Relaxed structures from a DFT study of the C54 TiSi2(001) / 6.8 F atoms per nm² / C54 TiSi2(001) junction

They can include metastable forms and reference structures, such as a clean host or a free molecule. Learned potentials proposed many of the starting structures, and made any amorphous part.

The stack (4 F, 62 Si and 31 Ti atoms), relaxed in r2SCAN under constraints:
97
Lattice="8.2279 0 0 -4.114 7.1682 0 0 0 36" pbc="T T F"
Ti 2.057 1.195 6.5
Si 4.834 1.195 6.5
Si 7.508 1.195 6.5
Ti -2.057 3.584 6.5
Si 0.72 3.584 6.5
Si 3.394 3.584 6.5
Si -3.394 5.973 6.5
Si -0.72 5.973 6.5
Ti 2.057 5.973 6.5
Ti 0 0 8.63
Si 2.777 0 8.63
Si 5.451 0 8.63
Si -1.337 2.389 8.63
Si 1.337 2.389 8.63
Ti 4.114 2.389 8.63
Ti 0 4.779 8.63
Si 2.777 4.779 8.63
Si 5.451 4.779 8.63
Si 0.732 1.195 10.782
Si 3.4 1.179 10.783
Ti 6.178 1.195 10.753
Si -0.722 3.583 10.78
Ti 2.059 3.58 10.755
Si 4.832 3.59 10.766
Ti -2.06 5.973 10.791
Si 0.73 5.972 10.781
Si 3.381 5.983 10.776
Si 1.351 0.023 12.936
Si 6.886 0.02 12.892
Ti 0.008 2.395 12.946
Si 2.749 2.364 12.881
Si 5.481 2.411 12.854
Si -1.337 4.751 12.92
Si 1.341 4.765 12.882
Ti 4.1 4.77 12.907
Ti -0.001 7.146 12.954
Si 4.836 1.365 14.908
Si 3.288 3.48 14.927
Si 7.433 1.234 15.046
Si -3.402 5.999 15.009
Ti 2.087 5.973 15.026
Ti 2.05 1.182 15.131
Si 0.728 3.635 15.126
Ti 6.121 3.567 15.137
Si -0.674 5.813 15.072
Si 0.45 2.322 17.097
F 5.881 3.438 17.088
F 2.085 6.053 17.077
Si -1.931 6.305 17.079
Ti 3.905 7.056 17.092
F 4.636 0.956 17.426
F 3.374 3.957 17.533
Ti 6.181 3.551 19.042
Ti 1.975 1.166 19.069
Si 4.771 1.332 19.057
Si 3.387 3.38 19.107
Si 0.708 3.606 19.119
Si -0.694 5.808 19.096
Ti 2.095 5.939 19.139
Si 7.402 1.205 19.164
Si -3.388 5.995 19.167
Ti -0.013 2.364 21.245
Ti 4.075 4.725 21.196
Si -1.351 4.751 21.246
Si -2.772 7.148 21.241
Ti 0.006 7.145 21.156
Si 2.739 2.332 21.275
Si 5.443 2.376 21.267
Si 1.324 4.757 21.276
Si 2.763 7.145 21.271
Si 0.715 1.158 23.376
Si 3.391 1.157 23.352
Ti 6.166 1.171 23.388
Si -0.741 3.567 23.374
Ti 2.041 3.556 23.391
Si 4.817 3.561 23.362
Ti -2.074 5.947 23.372
Si 3.377 5.941 23.365
Si 0.707 5.959 23.359
Si -1.35 2.363 25.516
Si 1.324 2.363 25.516
Ti 4.101 2.363 25.516
Ti -0.013 4.753 25.516
Si 2.764 4.753 25.516
Si 5.438 4.753 25.516
Si -1.35 7.142 25.516
Si 1.324 7.142 25.516
Ti 4.101 7.142 25.516
Ti 2.044 1.168 27.646
Si 4.821 1.168 27.646
Si 7.495 1.168 27.646
Si 0.707 3.558 27.646
Si 3.381 3.558 27.646
Ti 6.158 3.558 27.646
Si -3.407 5.947 27.646
Si -0.733 5.947 27.646
Ti 2.044 5.947 27.646

The stack (4 F, 64 Si and 32 Ti atoms), relaxed in r2SCAN under constraints:
100
Lattice="8.2279 0 0 -4.114 7.1682 0 0 0 36" pbc="T T F"
Ti 2.057 1.195 6.5
Si 4.834 1.195 6.5
Si 7.508 1.195 6.5
Ti -2.057 3.584 6.5
Si 0.72 3.584 6.5
Si 3.394 3.584 6.5
Si -3.394 5.973 6.5
Si -0.72 5.973 6.5
Ti 2.057 5.973 6.5
Ti 0 0 8.63
Si 2.777 0 8.63
Si 5.451 0 8.63
Si -1.337 2.389 8.63
Si 1.337 2.389 8.63
Ti 4.114 2.389 8.63
Ti 0 4.779 8.63
Si 2.777 4.779 8.63
Si 5.451 4.779 8.63
Si -0.701 3.555 10.736
Si 0.734 1.204 10.765
Si 3.389 1.202 10.788
Ti 6.174 1.179 10.774
Ti 2.052 3.592 10.808
Si 4.841 3.585 10.764
Ti -2.058 5.981 10.767
Si 0.718 5.977 10.789
Si 3.374 5.98 10.786
Si -1.353 4.654 12.765
Si 1.219 0.027 12.875
Ti -0.004 2.373 12.895
Si 2.829 2.404 12.936
Si 5.46 2.407 12.887
Ti 4.145 4.789 12.916
Si 2.772 7.153 12.944
Ti 4.068 0.008 12.967
Si 1.294 4.808 12.964
F -0.899 6.503 14.689
Si 5.1 1.345 14.987
Si 0.862 3.402 14.989
Si 4.731 5.891 15.048
Si -0.631 1.12 15.124
Ti 2.21 1.091 15.101
Ti -1.904 3.551 15.069
Si 3.45 3.613 15.102
Ti 2.033 5.983 15.148
F 0.433 5.694 16.577
F 2.366 0.195 16.871
Si -0.258 4.238 17.096
Ti 0.384 0.076 17.239
Si -2.654 4.808 17.158
Ti 4.354 2.519 17.273
Si 1.743 2.783 17.264
Si 3.061 4.931 17.274
Si 6.935 2.016 17.373
F 4.573 0.545 17.652
Si 7.216 0.38 19.437
Ti 0.307 2.765 19.394
Ti 4.461 5.119 19.419
Si -0.988 5.206 19.41
Ti 4.429 0.37 19.523
Si 3.012 2.744 19.483
Si 5.798 2.701 19.462
Si 1.732 5.034 19.513
Si 1.641 0.316 19.584
Si -0.374 1.519 21.585
Ti -1.709 3.935 21.574
Si 1.07 3.923 21.621
Si 3.723 3.91 21.607
Si -3.072 6.312 21.63
Ti 2.39 6.323 21.62
Ti 2.414 1.53 21.658
Si 5.188 1.563 21.655
Si -0.39 6.293 21.673
Ti 0.337 0.344 23.768
Si 3.129 0.33 23.776
Si 5.788 0.342 23.771
Si -0.983 2.737 23.751
Si 1.656 2.736 23.773
Ti 4.45 2.74 23.779
Si -2.443 5.111 23.759
Ti 0.349 5.112 23.784
Si 3.136 5.117 23.756
Si 1.063 1.535 25.916
Si 3.737 1.535 25.916
Ti 6.514 1.535 25.916
Si -0.377 3.924 25.916
Ti 2.4 3.924 25.916
Si 5.177 3.924 25.916
Ti -1.714 6.313 25.916
Si 1.063 6.313 25.916
Si 3.737 6.313 25.916
Si 1.68 0.34 28.046
Ti 4.457 0.34 28.046
Si 7.234 0.34 28.046
Ti 0.343 2.729 28.046
Si 3.12 2.729 28.046
Si 5.794 2.729 28.046
Si -0.994 5.119 28.046
Si 1.68 5.119 28.046
Ti 4.457 5.119 28.046

The stack (4 F, 62 Si and 31 Ti atoms), relaxed in r2SCAN under constraints:
97
Lattice="8.2279 0 0 -4.114 7.1682 0 0 0 36" pbc="T T F"
Ti 2.057 1.195 6.5
Si 4.834 1.195 6.5
Si 7.508 1.195 6.5
Ti -2.057 3.584 6.5
Si 0.72 3.584 6.5
Si 3.394 3.584 6.5
Si -3.394 5.973 6.5
Si -0.72 5.973 6.5
Ti 2.057 5.973 6.5
Ti 0 0 8.63
Si 2.777 0 8.63
Si 5.451 0 8.63
Si -1.337 2.389 8.63
Si 1.337 2.389 8.63
Ti 4.114 2.389 8.63
Ti 0 4.779 8.63
Si 2.777 4.779 8.63
Si 5.451 4.779 8.63
Si 0.722 1.195 10.792
Si 3.386 1.205 10.779
Ti 6.167 1.197 10.771
Si -0.712 3.554 10.78
Ti 2.058 3.589 10.774
Si 4.836 3.598 10.756
Ti -2.057 5.976 10.755
Si 0.723 5.97 10.785
Si 3.385 5.982 10.774
Si 1.35 0.009 12.887
Si 2.762 2.393 12.894
Si 5.486 2.431 12.875
Si -1.351 4.759 12.855
Si 1.351 4.793 12.927
Ti 4.139 4.799 12.9
Si 2.779 7.137 12.902
Ti -0.008 7.166 12.912
Ti 0.007 2.374 12.999
Si 5.034 1.247 14.901
Si -0.826 5.836 14.916
Si 3.448 3.565 14.964
Si 0.668 3.74 15.037
Si 7.608 1.016 15.097
Ti 2.2 1.178 15.075
Ti 6.117 3.626 15.082
Si -3.408 6.044 15.057
Ti 2.049 5.953 15.221
F -0.274 1.32 16.713
F 2.683 0.809 17.084
Ti 4.162 2.335 17.089
F 6.264 3.215 17.088
Si 1.898 3.655 17.088
Si 3.966 4.946 17.066
F 1.413 6.578 17.096
Ti 2.053 5.982 18.956
Ti 2.154 1.21 19.092
Ti 6.154 3.592 19.096
Si 0.673 3.743 19.131
Si -3.396 6.044 19.064
Si 3.455 3.589 19.197
Si 7.569 1.01 19.265
Si 4.991 1.266 19.279
Si -0.831 5.842 19.255
Ti 0.018 2.414 21.236
Si 1.354 4.824 21.248
Si 1.361 0.026 21.277
Ti 4.098 0.012 21.268
Si 2.772 2.414 21.275
Si 5.493 2.44 21.309
Si -1.35 4.774 21.323
Ti 4.142 4.814 21.267
Si 2.749 7.144 21.308
Si 0.728 1.212 23.394
Si 3.39 1.229 23.401
Ti 6.174 1.219 23.418
Si -0.713 3.588 23.416
Ti 2.062 3.613 23.402
Si 4.84 3.618 23.421
Ti -2.053 5.999 23.422
Si 0.73 5.994 23.4
Si 3.397 5.994 23.413
Ti 0.009 0.023 25.552
Si 2.786 0.023 25.552
Si 5.46 0.023 25.552
Si -1.328 2.412 25.552
Si 1.346 2.412 25.552
Ti 4.123 2.412 25.552
Ti 0.009 4.802 25.552
Si 2.786 4.802 25.552
Si 5.46 4.802 25.552
Ti 2.066 1.218 27.683
Si 4.843 1.218 27.683
Si 7.517 1.218 27.683
Ti -2.048 3.607 27.683
Si 0.729 3.607 27.683
Si 3.403 3.607 27.683
Si -3.385 5.997 27.683
Si -0.711 5.997 27.683
Ti 2.066 5.997 27.683

The stack (4 F, 60 Si and 30 Ti atoms), relaxed in r2SCAN under constraints:
94
Lattice="8.2279 0 0 -4.114 7.1682 0 0 0 36" pbc="T T F"
Ti 2.057 1.195 6.5
Si 4.834 1.195 6.5
Si 7.508 1.195 6.5
Ti -2.057 3.584 6.5
Si 0.72 3.584 6.5
Si 3.394 3.584 6.5
Si -3.394 5.973 6.5
Si -0.72 5.973 6.5
Ti 2.057 5.973 6.5
Ti 0 0 8.63
Si 2.777 0 8.63
Si 5.451 0 8.63
Si -1.337 2.389 8.63
Si 1.337 2.389 8.63
Ti 4.114 2.389 8.63
Ti 0 4.779 8.63
Si 2.777 4.779 8.63
Si 5.451 4.779 8.63
Ti 2.071 3.584 10.734
Si 0.736 1.203 10.787
Si 3.364 1.21 10.8
Ti 6.163 1.188 10.767
Si -0.729 3.579 10.789
Si 4.859 3.577 10.79
Ti -2.052 5.976 10.795
Si 0.715 5.972 10.763
Si 3.392 5.998 10.798
Si 1.354 4.806 12.794
Ti 4.1 0.015 12.931
Si 5.462 2.373 12.924
Si 2.737 2.452 12.931
Si -1.255 4.784 12.944
Ti 4.136 4.769 12.927
Si 2.752 7.115 12.92
Si -2.849 7.162 12.94
Ti -0.013 2.367 12.97
Ti 1.849 1.352 15.013
F -0.166 2.086 15.006
Ti -1.808 3.491 15.008
Si 4.713 1.298 15.083
Si 3.722 3.539 15.117
Si -3.275 5.878 15.109
Si -0.895 6.288 15.148
Ti 1.879 5.71 15.189
F 0.907 4.188 15.669
F 1.646 1.546 16.984
F -1.567 3.427 16.986
Si 3.734 5.09 16.997
Si 0.463 7.051 17
Ti 2.048 1.277 18.876
Ti -1.993 3.629 18.877
Ti 2.086 6.034 18.871
Si 4.83 1.289 18.962
Si 3.453 3.615 18.972
Si -3.365 6.039 18.955
Si -0.704 6.032 18.965
Si 7.485 1.135 19.1
Si 0.798 3.786 19.113
Si 6.903 0.03 21.14
Si 1.358 0.059 21.116
Ti 4.127 0.071 21.11
Ti 0.029 2.453 21.119
Si 2.798 2.457 21.122
Si 5.488 2.453 21.123
Si -1.297 4.847 21.118
Ti 4.158 4.836 21.112
Si 1.391 4.881 21.148
Si 0.76 1.252 23.25
Si 3.415 1.266 23.257
Ti 6.202 1.255 23.265
Si 4.875 3.643 23.256
Si -0.696 3.655 23.252
Ti 2.09 3.653 23.267
Ti -2.025 6.038 23.267
Si 3.425 6.029 23.267
Si 0.752 6.051 23.266
Ti 0.032 0.064 25.405
Si 2.809 0.064 25.405
Si 5.483 0.064 25.405
Si -1.305 2.454 25.405
Si 1.369 2.454 25.405
Ti 4.146 2.454 25.405
Si -2.745 4.843 25.405
Ti 0.032 4.843 25.405
Si 2.809 4.843 25.405
Si -0.688 1.259 27.535
Ti 2.089 1.259 27.535
Si 4.866 1.259 27.535
Ti -2.025 3.649 27.535
Si 0.752 3.649 27.535
Si 3.426 3.649 27.535
Si -3.362 6.038 27.535
Si -0.688 6.038 27.535
Ti 2.089 6.038 27.535

One of the parted halves (2 F, 32 Si and 16 Ti atoms), relaxed in r2SCAN with the first 18 atoms held:
50
Lattice="8.2279 0 0 -4.114 7.1682 0 0 0 36" pbc="T T F"
Ti 2.057 1.195 6.5
Si 4.834 1.195 6.5
Si 7.508 1.195 6.5
Ti -2.057 3.584 6.5
Si 0.72 3.584 6.5
Si 3.394 3.584 6.5
Si -3.394 5.973 6.5
Si -0.72 5.973 6.5
Ti 2.057 5.973 6.5
Ti 0 0 8.63
Si 2.777 0 8.63
Si 5.451 0 8.63
Si -1.337 2.389 8.63
Si 1.337 2.389 8.63
Ti 4.114 2.389 8.63
Ti 0 4.779 8.63
Si 2.777 4.779 8.63
Si 5.451 4.779 8.63
Si 0.736 1.19 10.775
Si 3.378 1.194 10.792
Ti 6.169 1.191 10.768
Si -0.726 3.585 10.77
Ti 2.059 3.584 10.791
Si 4.842 3.583 10.755
Ti -2.059 5.979 10.765
Si 0.728 5.975 10.786
Si 3.376 5.983 10.766
Ti 0.014 2.393 12.901
Si 5.469 2.41 12.869
Si -1.334 4.774 12.878
Ti 4.115 4.789 12.875
Si -2.757 7.162 12.93
Ti -0.005 7.159 12.933
Si 2.774 7.167 12.909
Si 2.777 2.391 12.964
Si 1.332 4.786 12.954
Si 7.538 1.095 14.984
Si 5.004 1.236 15
Si 3.527 3.628 15.008
Si 0.59 3.656 15.031
Si -3.361 6.011 15
Ti 2.095 1.206 15.129
Ti 6.154 3.56 15.119
Si -0.805 5.876 15.094
Ti 2.048 5.966 15.142
Si 4.146 0.044 16.843
Si 2.053 3.653 16.813
F 6.021 3.329 17.098
Ti 4.266 2.479 17.316
F 4.226 2.63 19.088

One of the parted halves (2 F, 30 Si and 15 Ti atoms), relaxed in r2SCAN with the first 18 atoms held:
47
Lattice="8.2279 0 0 -4.114 7.1682 0 0 0 36" pbc="T T F"
Si -1.324 2.329 25.539
Si 1.35 2.329 25.539
Ti 4.127 2.329 25.539
Ti 0.013 4.719 25.539
Si 2.79 4.719 25.539
Si 5.464 4.719 25.539
Si -1.324 7.108 25.539
Si 1.35 7.108 25.539
Ti 4.127 7.108 25.539
Ti 2.07 1.135 27.67
Si 4.847 1.135 27.67
Si 7.521 1.135 27.67
Si 0.733 3.524 27.67
Si 3.407 3.524 27.67
Ti 6.184 3.524 27.67
Si -3.381 5.913 27.67
Si -0.707 5.913 27.67
Ti 2.07 5.913 27.67
F 2.215 1.05 17.142
F 1.918 6.002 17.142
Ti 2.069 1.141 18.922
Ti 2.07 5.906 18.921
Ti 6.184 3.524 19.149
Si 7.489 1.088 19.154
Si 4.925 1.311 19.198
Si 3.387 3.483 19.157
Si 0.753 3.569 19.16
Si -0.789 5.739 19.197
Si -3.353 5.958 19.153
Si 2.764 2.318 21.244
Si 1.377 4.731 21.245
Si -2.756 7.126 21.245
Ti 0.013 7.108 21.188
Si 2.781 7.089 21.245
Ti 0.008 2.326 21.267
Si 5.481 2.342 21.304
Si -1.34 4.705 21.303
Ti 4.133 4.721 21.268
Si 0.749 1.132 23.401
Si 3.396 1.124 23.383
Ti 6.191 1.127 23.396
Si -0.7 3.522 23.413
Ti 2.07 3.524 23.39
Si 4.841 3.526 23.413
Ti -2.051 5.92 23.396
Si 0.744 5.924 23.384
Si 3.391 5.916 23.402

One of the parted halves (3 F, 31 Si and 16 Ti atoms), relaxed in r2SCAN with the first 18 atoms held:
50
Lattice="8.2279 0 0 -4.114 7.1682 0 0 0 36" pbc="T T F"
Ti 2.057 1.195 6.5
Si 4.834 1.195 6.5
Si 7.508 1.195 6.5
Ti -2.057 3.584 6.5
Si 0.72 3.584 6.5
Si 3.394 3.584 6.5
Si -3.394 5.973 6.5
Si -0.72 5.973 6.5
Ti 2.057 5.973 6.5
Ti 0 0 8.63
Si 2.777 0 8.63
Si 5.451 0 8.63
Si -1.337 2.389 8.63
Si 1.337 2.389 8.63
Ti 4.114 2.389 8.63
Ti 0 4.779 8.63
Si 2.777 4.779 8.63
Si 5.451 4.779 8.63
Si 0.726 1.202 10.767
Si 3.383 1.2 10.768
Ti 6.174 1.197 10.786
Si -0.73 3.583 10.767
Ti 2.061 3.575 10.776
Si 4.845 3.585 10.786
Ti -2.054 5.974 10.763
Si 0.74 5.967 10.759
Si 3.393 5.973 10.792
Si 1.366 0.021 12.877
Si 6.895 0.01 12.937
Ti -0.024 2.387 12.923
Si 2.766 2.383 12.931
Si 5.462 2.4 12.938
Si -1.366 4.781 12.897
Si 1.332 4.767 12.888
Ti 4.115 4.772 12.944
Ti 0.004 7.156 12.88
Si 4.781 1.174 14.966
Si 0.72 3.678 14.998
Si -0.764 5.901 14.969
Ti 2.02 5.977 15.048
Si -3.347 6.134 14.954
Si -0.636 1.139 15.101
Ti -2.049 3.6 15.141
Si 3.257 3.578 15.056
Ti 2.09 1.193 15.173
Si 6.078 0.742 16.861
F 5.598 3.819 17.047
F 2.511 1.385 17.105
Ti 4.169 2.5 17.202
F 3.762 2.957 18.871

One of the parted halves (1 F, 31 Si and 15 Ti atoms), relaxed in r2SCAN with the first 18 atoms held:
47
Lattice="8.2279 0 0 -4.114 7.1682 0 0 0 36" pbc="T T F"
Si -1.324 2.329 25.539
Si 1.35 2.329 25.539
Ti 4.127 2.329 25.539
Ti 0.013 4.719 25.539
Si 2.79 4.719 25.539
Si 5.464 4.719 25.539
Si -1.324 7.108 25.539
Si 1.35 7.108 25.539
Ti 4.127 7.108 25.539
Ti 2.07 1.135 27.67
Si 4.847 1.135 27.67
Si 7.521 1.135 27.67
Si 0.733 3.524 27.67
Si 3.407 3.524 27.67
Ti 6.184 3.524 27.67
Si -3.381 5.913 27.67
Si -0.707 5.913 27.67
Ti 2.07 5.913 27.67
F 1.626 1.491 17.137
Si 4.438 5.119 18.111
Si -0.159 6.514 18.248
Ti 2.069 1.245 18.858
Si 4.899 1.251 19.138
Ti 6.195 3.423 19.149
Ti 2.16 5.917 19.084
Si 7.449 1.019 19.18
Si 3.284 3.437 19.168
Si 0.63 3.855 19.183
Si -2.054 5.929 19.495
Ti 0.011 2.345 21.215
Ti 4.181 4.75 21.189
Ti -0.016 7.069 21.199
Si 1.294 0.064 21.299
Si 2.783 2.312 21.269
Si 5.447 2.289 21.291
Si -1.267 4.636 21.334
Si 1.416 4.762 21.267
Si 2.814 7.091 21.258
Si 3.405 1.125 23.377
Ti 6.188 1.12 23.402
Si 0.738 1.169 23.418
Si -0.703 3.493 23.421
Ti 2.07 3.528 23.397
Si 4.844 3.529 23.374
Ti -2.046 5.922 23.407
Si 0.74 5.921 23.388
Si 3.413 5.901 23.384

One of the parted halves (2 F, 31 Si and 16 Ti atoms), relaxed in r2SCAN with the first 18 atoms held:
49
Lattice="8.2279 0 0 -4.114 7.1682 0 0 0 36" pbc="T T F"
Ti 2.057 1.195 6.5
Si 4.834 1.195 6.5
Si 7.508 1.195 6.5
Ti -2.057 3.584 6.5
Si 0.72 3.584 6.5
Si 3.394 3.584 6.5
Si -3.394 5.973 6.5
Si -0.72 5.973 6.5
Ti 2.057 5.973 6.5
Ti 0 0 8.63
Si 2.777 0 8.63
Si 5.451 0 8.63
Si -1.337 2.389 8.63
Si 1.337 2.389 8.63
Ti 4.114 2.389 8.63
Ti 0 4.779 8.63
Si 2.777 4.779 8.63
Si 5.451 4.779 8.63
Si 0.729 1.198 10.778
Si 3.372 1.204 10.775
Ti 6.171 1.193 10.774
Si -0.719 3.573 10.773
Ti 2.064 3.583 10.779
Si 4.849 3.58 10.774
Ti -2.056 5.973 10.764
Si 0.729 5.974 10.763
Si 3.389 5.979 10.779
Si 1.351 0 12.9
Si 6.885 0.003 12.921
Ti 0.009 2.397 12.941
Si 2.765 2.412 12.934
Si 5.475 2.393 12.914
Si -1.369 4.767 12.891
Si 1.348 4.794 12.9
Ti 4.122 4.788 12.905
Ti -0.016 7.151 12.888
Si 4.738 1.223 14.936
Si -0.599 1.082 15.039
Si 0.769 3.737 15.005
Si -0.785 5.843 14.984
Si -3.342 6.04 15.014
Ti 2.105 1.211 15.114
Ti 6.177 3.543 15.071
Si 3.443 3.643 15.072
Ti 2.012 6.029 15.08
Si 6.135 1.114 16.811
F 2.384 1.257 17.128
Ti 3.951 2.377 17.131
F 4.045 3.578 18.45

One of the parted halves (2 F, 31 Si and 15 Ti atoms), relaxed in r2SCAN with the first 18 atoms held:
48
Lattice="8.2279 0 0 -4.114 7.1682 0 0 0 36" pbc="T T F"
Si -1.324 2.329 25.539
Si 1.35 2.329 25.539
Ti 4.127 2.329 25.539
Ti 0.013 4.719 25.539
Si 2.79 4.719 25.539
Si 5.464 4.719 25.539
Si -1.324 7.108 25.539
Si 1.35 7.108 25.539
Ti 4.127 7.108 25.539
Ti 2.07 1.135 27.67
Si 4.847 1.135 27.67
Si 7.521 1.135 27.67
Si 0.733 3.524 27.67
Si 3.407 3.524 27.67
Ti 6.184 3.524 27.67
Si -3.381 5.913 27.67
Si -0.707 5.913 27.67
Ti 2.07 5.913 27.67
F 1.589 1.484 17.137
F -1.568 3.173 17.137
Si 4.344 5.299 18.199
Si -0.204 6.526 18.199
Ti 2.045 1.265 18.851
Ti 6.209 3.393 18.852
Si 4.914 1.215 19.139
Si 3.339 3.443 19.14
Ti 2.071 5.914 19.117
Si 7.499 0.899 19.228
Si 0.754 3.76 19.228
Si -2.044 5.914 19.497
Ti 0.014 2.329 21.197
Ti 4.163 4.753 21.195
Ti -0.023 7.073 21.196
Si 1.301 0.06 21.307
Si 2.795 2.334 21.26
Si 5.46 2.324 21.26
Si -1.275 4.598 21.308
Si 1.376 4.754 21.289
Si 2.765 7.072 21.289
Si 3.404 1.132 23.373
Ti 6.18 1.129 23.399
Si 0.735 1.17 23.416
Si -0.709 3.488 23.416
Ti 2.074 3.529 23.399
Si 4.85 3.526 23.372
Ti -2.044 5.913 23.398
Si 0.725 5.925 23.395
Si 3.416 5.901 23.394

One of the parted halves (1 F, 31 Si and 15 Ti atoms), relaxed in r2SCAN with the first 18 atoms held:
47
Lattice="8.2279 0 0 -4.114 7.1682 0 0 0 36" pbc="T T F"
Ti 2.057 1.195 6.5
Si 4.834 1.195 6.5
Si 7.508 1.195 6.5
Ti -2.057 3.584 6.5
Si 0.72 3.584 6.5
Si 3.394 3.584 6.5
Si -3.394 5.973 6.5
Si -0.72 5.973 6.5
Ti 2.057 5.973 6.5
Ti 0 0 8.63
Si 2.777 0 8.63
Si 5.451 0 8.63
Si -1.337 2.389 8.63
Si 1.337 2.389 8.63
Ti 4.114 2.389 8.63
Ti 0 4.779 8.63
Si 2.777 4.779 8.63
Si 5.451 4.779 8.63
Si 3.385 1.203 10.741
Si 0.716 1.205 10.766
Ti 6.163 1.196 10.78
Si -0.749 3.602 10.785
Ti 2.054 3.583 10.769
Si 4.845 3.588 10.807
Ti -2.05 5.974 10.774
Si 0.741 5.955 10.752
Si 3.403 5.956 10.795
Ti 4.133 -0.001 12.839
Si 1.367 0.046 12.881
Si 2.762 2.341 12.874
Ti -0.038 2.395 12.911
Si 1.361 4.771 12.906
Si 2.791 7.159 12.914
Si 5.421 2.363 12.96
Si -1.35 4.826 12.964
Ti 4.126 4.774 12.989
Si 4.789 1.121 15.037
Si 7.42 1.134 15.002
Si 3.243 3.408 15.017
Si 0.694 3.682 14.981
Si -0.653 6.059 15.036
Si -3.339 6.211 15.027
Ti 6.167 3.58 15.097
Ti 2.121 5.926 15.091
Ti 2.044 1.206 15.289
Si 4.224 4.715 16.623
F 1.897 1.296 17.074

One of the parted halves (3 F, 31 Si and 16 Ti atoms), relaxed in r2SCAN with the first 18 atoms held:
50
Lattice="8.2279 0 0 -4.114 7.1682 0 0 0 36" pbc="T T F"
Si -1.324 2.329 25.539
Si 1.35 2.329 25.539
Ti 4.127 2.329 25.539
Ti 0.013 4.719 25.539
Si 2.79 4.719 25.539
Si 5.464 4.719 25.539
Si -1.324 7.108 25.539
Si 1.35 7.108 25.539
Ti 4.127 7.108 25.539
Ti 2.07 1.135 27.67
Si 4.847 1.135 27.67
Si 7.521 1.135 27.67
Si 0.733 3.524 27.67
Si 3.407 3.524 27.67
Ti 6.184 3.524 27.67
Si -3.381 5.913 27.67
Si -0.707 5.913 27.67
Ti 2.07 5.913 27.67
F 4.461 1.871 15.223
Ti 4.253 2.374 16.913
F 2.505 1.456 17.07
F 6.133 2.948 17.083
Si 3.654 4.843 17.243
Ti 2.079 1.177 19.002
Ti 6.164 3.551 18.989
Si -3.365 5.947 19.013
Si 4.92 1.101 19.113
Ti 2.044 5.895 19.078
Si 7.559 0.978 19.207
Si 3.356 3.534 19.184
Si 0.75 3.564 19.205
Si -0.757 5.859 19.183
Si 5.457 2.339 21.22
Ti 0.004 2.319 21.283
Si 2.775 2.314 21.272
Si -1.329 4.724 21.262
Si 1.344 4.707 21.267
Ti 4.142 4.731 21.258
Si -2.764 7.105 21.25
Ti 0.006 7.122 21.255
Si 2.786 7.077 21.278
Si 0.741 1.121 23.393
Si 3.394 1.137 23.4
Ti 6.182 1.139 23.389
Si -0.719 3.528 23.398
Ti 2.067 3.526 23.398
Si 4.86 3.521 23.39
Ti -2.046 5.912 23.401
Si 0.735 5.917 23.394
Si 3.405 5.902 23.406

One of the parted halves (1 F, 32 Si and 15 Ti atoms), relaxed in r2SCAN with the first 18 atoms held:
48
Lattice="8.2279 0 0 -4.114 7.1682 0 0 0 36" pbc="T T F"
Ti 2.057 1.195 6.5
Si 4.834 1.195 6.5
Si 7.508 1.195 6.5
Ti -2.057 3.584 6.5
Si 0.72 3.584 6.5
Si 3.394 3.584 6.5
Si -3.394 5.973 6.5
Si -0.72 5.973 6.5
Ti 2.057 5.973 6.5
Ti 0 0 8.63
Si 2.777 0 8.63
Si 5.451 0 8.63
Si -1.337 2.389 8.63
Si 1.337 2.389 8.63
Ti 4.114 2.389 8.63
Ti 0 4.779 8.63
Si 2.777 4.779 8.63
Si 5.451 4.779 8.63
Si 3.387 5.952 10.747
Si 0.724 1.218 10.796
Si 3.373 1.194 10.79
Ti 6.17 1.189 10.758
Si -0.716 3.565 10.794
Ti 2.067 3.572 10.772
Si 4.851 3.596 10.757
Ti -2.069 5.987 10.77
Si 0.708 5.99 10.785
Si 1.313 0.026 12.926
Si 5.387 2.424 12.864
Si -1.324 4.791 12.863
Si 1.334 4.783 12.86
Ti 4.117 4.767 12.919
Si 2.839 7.101 12.864
Ti 4.132 0.023 12.954
Ti -0.046 2.362 13
Si 2.789 2.381 12.971
Si 6.338 1.205 14.787
Ti -2.067 3.658 15.011
Si 0.88 3.687 15.038
Si -0.67 5.782 15.022
Si -3.225 5.943 15.009
Ti 1.935 1.202 15.083
Si 3.385 3.552 15.089
Ti 2.029 5.923 15.053
Si 4.299 0.672 15.744
Si -0.35 2.239 16.344
Si 3.807 7.104 16.601
F 4.279 6.727 18.097

One of the parted halves (3 F, 30 Si and 16 Ti atoms), relaxed in r2SCAN with the first 18 atoms held:
49
Lattice="8.2279 0 0 -4.114 7.1682 0 0 0 36" pbc="T T F"
Si -1.324 2.329 25.539
Si 1.35 2.329 25.539
Ti 4.127 2.329 25.539
Ti 0.013 4.719 25.539
Si 2.79 4.719 25.539
Si 5.464 4.719 25.539
Si -1.324 7.108 25.539
Si 1.35 7.108 25.539
Ti 4.127 7.108 25.539
Ti 2.07 1.135 27.67
Si 4.847 1.135 27.67
Si 7.521 1.135 27.67
Si 0.733 3.524 27.67
Si 3.407 3.524 27.67
Ti 6.184 3.524 27.67
Si -3.381 5.913 27.67
Si -0.707 5.913 27.67
Ti 2.07 5.913 27.67
F 3.323 3.683 15.974
F 2.614 1.155 17.021
F 5.926 3.09 17.009
Ti 4.051 2.499 17.114
Ti 2.166 1.134 18.995
Ti 6.158 3.512 18.975
Si 3.388 3.597 19.147
Si -3.332 5.945 19.145
Si 7.526 0.954 19.204
Si 4.924 1.132 19.195
Si 0.809 3.657 19.156
Si -0.726 5.797 19.195
Ti 2.046 5.935 19.166
Ti 0.03 2.332 21.223
Si 2.791 2.325 21.229
Si 5.484 2.351 21.244
Si -2.737 7.107 21.237
Si -1.347 4.699 21.264
Si 1.341 4.72 21.289
Ti 4.132 4.731 21.278
Ti 0.011 7.105 21.273
Si 2.787 7.099 21.309
Si 0.744 1.134 23.386
Si 3.389 1.138 23.393
Ti 6.182 1.142 23.4
Si -0.708 3.512 23.391
Ti 2.077 3.516 23.393
Si 4.865 3.518 23.4
Ti -2.044 5.911 23.398
Si 0.735 5.917 23.41
Si 3.408 5.907 23.412
